Relaxed structures: Ti2Zn5Sn

In Ti2Zn5Sn, one Ti atom in 8 was replaced by Zr or Mo. All runs used one cell of 32 atoms, in which the atoms and the lattice relaxed.

Ti2Zn5Sn (Pbam), relaxed in r2SCAN:
{"group": "Pbam", "cell": {"a": 5.636, "b": 11.226, "c": 3.934}, "sites": [["Sn", "2d", 0, 0.5, 0.5], ["Ti", "4g", 0.2454, 0.3756, 0], ["Zn", "2b", 0, 0, 0.5], ["Zn", "4g", 0.2307, 0.1334, 0], ["Zn", "4h", 0.0051, 0.7576, 0.5]]}

Ti2Zn5Sn (Pbam), relaxed in PBEsol:
{"group": "Pbam", "cell": {"a": 5.597, "b": 11.152, "c": 3.91}, "sites": [["Sn", "2d", 0, 0.5, 0.5], ["Ti", "4g", 0.2454, 0.3756, 0], ["Zn", "2b", 0, 0, 0.5], ["Zn", "4g", 0.2311, 0.1333, 0], ["Zn", "4h", 0.0046, 0.7576, 0.5]]}

Ti2Zn5Sn (Pbam), relaxed in r2SCAN+rVV10:
{"group": "Pbam", "cell": {"a": 5.613, "b": 11.177, "c": 3.919}, "sites": [["Sn", "2d", 0, 0.5, 0.5], ["Ti", "4g", 0.2456, 0.3755, 0], ["Zn", "2b", 0, 0, 0.5], ["Zn", "4g", 0.2311, 0.1332, 0], ["Zn", "4h", 0.0047, 0.7576, 0.5]]}

Ti2Zn5Sn (Pbam), relaxed in HSE06:
{"group": "Pbam", "cell": {"a": 5.678, "b": 11.314, "c": 3.949}, "sites": [["Sn", "2d", 0, 0.5, 0.5], ["Ti", "4g", 0.2422, 0.3767, 0], ["Zn", "2b", 0, 0, 0.5], ["Zn", "4g", 0.2288, 0.1339, 0], ["Zn", "4h", 0.0097, 0.7572, 0.5]]}

Zr substituting for Ti in Ti2Zn5Sn (Pbam), 1 in 8, relaxed in r2SCAN:
32
Lattice="-5.6614 0.0055 -3.9535 5.6614 -0.0055 -3.9535 0.011 -11.2797 0" pbc="T T T"
Zn -0.029 -8.574 -5.903
Zn 2.841 -8.402 -5.889
Sn -0.018 -5.602 -5.891
Zn 2.841 -5.615 -5.89
Zn -2.802 -2.892 -5.936
Zn 0.027 -2.721 -5.925
Zn -0.002 -0.011 -5.923
Sn 2.834 -0.011 -5.924
Ti -1.447 -9.887 -3.953
Ti 4.248 -9.89 -3.953
Zn -4.351 -9.843 -3.953
Zn 1.314 -9.787 -3.953
Zn -1.463 -7.164 -3.953
Zn 4.124 -7.14 -3.953
Zr -4.263 -7.046 -3.953
Ti 1.394 -7.044 -3.953
Ti -1.416 -4.223 -3.953
Ti 4.288 -4.228 -3.953
Zn -4.144 -4.096 -3.953
Zn 1.532 -4.116 -3.953
Zn -1.304 -1.502 -3.953
Zn 4.36 -1.508 -3.953
Ti -4.219 -1.399 -3.953
Ti 1.441 -1.399 -3.953
Zn -0.029 -8.574 -2.004
Zn 2.841 -8.402 -2.018
Sn -0.018 -5.602 -2.016
Zn 2.841 -5.615 -2.017
Zn -2.802 -2.892 -1.971
Zn 0.027 -2.721 -1.982
Zn -0.002 -0.011 -1.983
Sn 2.834 -0.011 -1.983

Zr substituting for Ti in Ti2Zn5Sn (Pbam), 1 in 8, relaxed in PBEsol:
32
Lattice="-5.6226 0.0053 -3.9282 5.6226 -0.0053 -3.9282 0.0105 -11.2045 0" pbc="T T T"
Zn -0.025 -8.515 -5.867
Zn 2.823 -8.345 -5.853
Sn -0.017 -5.566 -5.854
Zn 2.821 -5.578 -5.854
Zn -2.786 -2.872 -5.898
Zn 0.024 -2.704 -5.888
Zn -0.002 -0.011 -5.886
Sn 2.814 -0.011 -5.887
Zn -4.32 -9.776 -3.928
Ti -1.437 -9.821 -3.928
Ti 4.217 -9.824 -3.928
Zn 1.308 -9.723 -3.928
Zn -1.452 -7.114 -3.928
Zn 4.1 -7.09 -3.928
Zr -4.233 -6.999 -3.928
Ti 1.386 -6.996 -3.928
Ti -1.407 -4.195 -3.928
Ti 4.258 -4.2 -3.928
Zn -4.119 -4.073 -3.928
Zn 1.518 -4.091 -3.928
Zn -1.298 -1.49 -3.928
Zn 4.327 -1.496 -3.928
Ti -4.19 -1.39 -3.928
Ti 1.431 -1.39 -3.928
Zn -0.025 -8.515 -1.99
Zn 2.823 -8.345 -2.004
Sn -0.017 -5.566 -2.002
Zn 2.821 -5.578 -2.003
Zn -2.786 -2.872 -1.959
Zn 0.024 -2.704 -1.969
Zn -0.002 -0.011 -1.971
Sn 2.814 -0.011 -1.97

Zr substituting for Ti in Ti2Zn5Sn (Pbam), 1 in 8, relaxed in r2SCAN+rVV10:
32
Lattice="-5.6376 0.0055 -3.9389 5.6376 -0.0055 -3.9389 0.011 -11.23 0" pbc="T T T"
Zn -0.026 -8.536 -5.881
Zn 2.831 -8.366 -5.867
Sn -0.017 -5.577 -5.869
Zn 2.828 -5.59 -5.868
Zn -2.792 -2.879 -5.914
Zn 0.025 -2.71 -5.903
Zn -0.002 -0.011 -5.902
Sn 2.822 -0.011 -5.902
Zn -4.331 -9.801 -3.939
Ti -1.44 -9.842 -3.939
Ti 4.231 -9.845 -3.939
Zn 1.311 -9.746 -3.939
Zn -1.454 -7.13 -3.939
Zn 4.109 -7.106 -3.939
Zr -4.244 -7.016 -3.939
Ti 1.39 -7.014 -3.939
Ti -1.412 -4.204 -3.939
Ti 4.269 -4.208 -3.939
Zn -4.13 -4.08 -3.939
Zn 1.523 -4.1 -3.939
Zn -1.301 -1.493 -3.939
Zn 4.339 -1.499 -3.939
Ti -4.202 -1.394 -3.939
Ti 1.434 -1.394 -3.939
Zn -0.026 -8.536 -1.997
Zn 2.831 -8.366 -2.011
Sn -0.017 -5.577 -2.008
Zn 2.828 -5.59 -2.01
Zn -2.792 -2.879 -1.964
Zn 0.025 -2.71 -1.974
Zn -0.002 -0.011 -1.976
Sn 2.822 -0.011 -1.975

Zr substituting for Ti in Ti2Zn5Sn (Pbam), 1 in 8, relaxed in HSE06:
32
Lattice="-5.7034 0.0064 -3.9684 5.7034 -0.0064 -3.9684 0.0127 -11.3661 0" pbc="T T T"
Zn -2.796 -2.91 -5.958
Zn -0.054 -8.634 -5.928
Zn 2.835 -8.472 -5.911
Zn 2.862 -5.66 -5.914
Sn -0.018 -5.644 -5.913
Zn 0.055 -2.747 -5.948
Zn -0.002 -0.01 -5.946
Sn 2.855 -0.011 -5.948
Ti -1.475 -9.971 -3.968
Ti 4.263 -9.981 -3.968
Zn -4.391 -9.909 -3.968
Zn 1.313 -9.857 -3.968
Zn -1.489 -7.219 -3.968
Zn 4.145 -7.202 -3.968
Zr -4.313 -7.088 -3.968
Ti 1.386 -7.085 -3.968
Ti -1.407 -4.267 -3.968
Ti 4.339 -4.275 -3.968
Zn -4.162 -4.123 -3.968
Zn 1.554 -4.144 -3.968
Zn -1.301 -1.517 -3.968
Zn 4.406 -1.527 -3.968
Ti -4.231 -1.397 -3.968
Ti 1.471 -1.398 -3.968
Zn -0.054 -8.634 -2.009
Zn 2.835 -8.472 -2.026
Zn 2.862 -5.66 -2.023
Sn -0.018 -5.644 -2.024
Zn -2.796 -2.91 -1.979
Zn 0.055 -2.747 -1.989
Zn -0.002 -0.01 -1.991
Sn 2.855 -0.011 -1.989

Mo substituting for Ti in Ti2Zn5Sn (Pbam), 1 in 8, relaxed in r2SCAN:
32
Lattice="-5.6178 0.0009 -3.9306 5.6178 -0.0009 -3.9306 0.0017 -11.2018 0" pbc="T T T"
Zn 0.005 -11.194 -5.895
Zn -0.018 -8.477 -5.903
Zn 2.791 -8.317 -5.895
Zn -2.811 -5.608 -5.891
Sn -0.002 -5.599 -5.893
Zn -2.791 -2.888 -5.898
Zn 0.029 -2.72 -5.898
Sn -2.808 0.001 -5.896
Ti -1.41 -9.792 -3.931
Ti 4.18 -9.795 -3.931
Zn -4.318 -9.699 -3.931
Zn 1.303 -9.714 -3.931
Zn -1.51 -7.091 -3.931
Zn 4.122 -7.094 -3.931
Mo -4.232 -6.993 -3.931
Ti 1.386 -6.998 -3.931
Ti -1.385 -4.203 -3.931
Ti 4.217 -4.227 -3.931
Zn -4.112 -4.113 -3.931
Zn 1.503 -4.113 -3.931
Zn -1.297 -1.492 -3.931
Zn 4.315 -1.504 -3.931
Ti -4.187 -1.395 -3.931
Ti 1.428 -1.398 -3.931
Zn 0.005 -11.194 -1.967
Zn -0.018 -8.477 -1.958
Zn 2.791 -8.317 -1.966
Zn -2.811 -5.608 -1.97
Sn -0.002 -5.599 -1.968
Zn -2.791 -2.888 -1.963
Zn 0.029 -2.72 -1.963
Sn -2.808 0.001 -1.965

Mo substituting for Ti in Ti2Zn5Sn (Pbam), 1 in 8, relaxed in PBEsol:
32
Lattice="-5.5818 0.0009 -3.9064 5.5818 -0.0009 -3.9064 0.0017 -11.1304 0" pbc="T T T"
Zn 0.005 -11.123 -5.858
Zn -0.017 -8.424 -5.865
Zn 2.775 -8.265 -5.859
Zn -2.792 -5.571 -5.857
Sn -0.002 -5.563 -5.856
Zn -2.775 -2.869 -5.861
Zn 0.025 -2.702 -5.862
Sn -2.789 0 -5.86
Ti -1.402 -9.73 -3.906
Zn 1.297 -9.654 -3.906
Ti 4.153 -9.732 -3.906
Zn -4.288 -9.642 -3.906
Zn -1.494 -7.045 -3.906
Ti 1.377 -6.955 -3.906
Zn 4.095 -7.047 -3.906
Mo -4.203 -6.949 -3.906
Ti -1.377 -4.178 -3.906
Ti 4.19 -4.199 -3.906
Zn -4.089 -4.085 -3.906
Zn 1.491 -4.087 -3.906
Zn -1.292 -1.482 -3.906
Zn 4.285 -1.493 -3.906
Ti -4.161 -1.385 -3.906
Ti 1.419 -1.389 -3.906
Zn 0.005 -11.123 -1.954
Zn 2.775 -8.265 -1.954
Zn -2.792 -5.571 -1.956
Sn -0.002 -5.563 -1.957
Zn -2.775 -2.869 -1.951
Zn 0.025 -2.702 -1.951
Sn -2.789 0 -1.953
Zn -0.017 -8.424 -1.948

Mo substituting for Ti in Ti2Zn5Sn (Pbam), 1 in 8, relaxed in r2SCAN+rVV10:
32
Lattice="-5.5939 0.0014 -3.9158 5.5939 -0.0014 -3.9158 0.0028 -11.1562 0" pbc="T T T"
Zn 0.006 -11.148 -5.873
Zn -0.016 -8.443 -5.88
Zn 2.782 -8.285 -5.873
Zn -2.798 -5.585 -5.869
Sn -0.001 -5.576 -5.87
Zn -2.781 -2.876 -5.876
Zn 0.026 -2.709 -5.876
Sn -2.795 0.001 -5.874
Ti -1.403 -9.75 -3.916
Ti 4.165 -9.754 -3.916
Zn -4.296 -9.663 -3.916
Zn 1.301 -9.677 -3.916
Zn -1.498 -7.061 -3.916
Zn 4.106 -7.063 -3.916
Mo -4.212 -6.965 -3.916
Ti 1.382 -6.972 -3.916
Ti -1.381 -4.185 -3.916
Ti 4.199 -4.209 -3.916
Zn -4.097 -4.096 -3.916
Zn 1.494 -4.097 -3.916
Zn -1.294 -1.484 -3.916
Zn 4.294 -1.497 -3.916
Ti -4.171 -1.39 -3.916
Ti 1.42 -1.394 -3.916
Zn 0.006 -11.148 -1.959
Zn -0.016 -8.443 -1.952
Zn 2.782 -8.285 -1.959
Zn -2.798 -5.585 -1.962
Sn -0.001 -5.576 -1.961
Zn -2.781 -2.876 -1.956
Zn 0.026 -2.709 -1.955
Sn -2.795 0.001 -1.958

Mo substituting for Ti in Ti2Zn5Sn (Pbam), 1 in 8, relaxed in HSE06:
32
Lattice="-5.6554 0.0007 -3.9458 5.6554 -0.0007 -3.9458 0.0014 -11.2823 0" pbc="T T T"
Zn 0.006 -11.273 -5.917
Zn -0.038 -8.528 -5.927
Zn 2.785 -8.382 -5.918
Zn -2.835 -5.653 -5.909
Sn -0.003 -5.64 -5.917
Zn -2.788 -2.904 -5.922
Zn 0.055 -2.744 -5.919
Ti -1.433 -9.872 -3.946
Ti 4.192 -9.876 -3.946
Zn -4.355 -9.756 -3.946
Zn 1.303 -9.778 -3.946
Zn -1.538 -7.146 -3.946
Zn 4.147 -7.149 -3.946
Mo -4.276 -7.033 -3.946
Ti 1.381 -7.034 -3.946
Ti 4.257 -4.272 -3.946
Ti -1.38 -4.245 -3.946
Zn -4.131 -4.147 -3.946
Zn 1.521 -4.14 -3.946
Zn -1.296 -1.506 -3.946
Zn 4.354 -1.521 -3.946
Ti -4.197 -1.396 -3.946
Ti 1.456 -1.397 -3.946
Zn 0.006 -11.273 -1.975
Zn -0.038 -8.528 -1.964
Zn 2.785 -8.382 -1.973
Zn -2.835 -5.653 -1.982
Sn -0.003 -5.64 -1.975
Zn -2.788 -2.904 -1.97
Zn 0.055 -2.744 -1.973
Sn -2.828 0.001 -1.973
Sn 2.828 0.001 -1.973
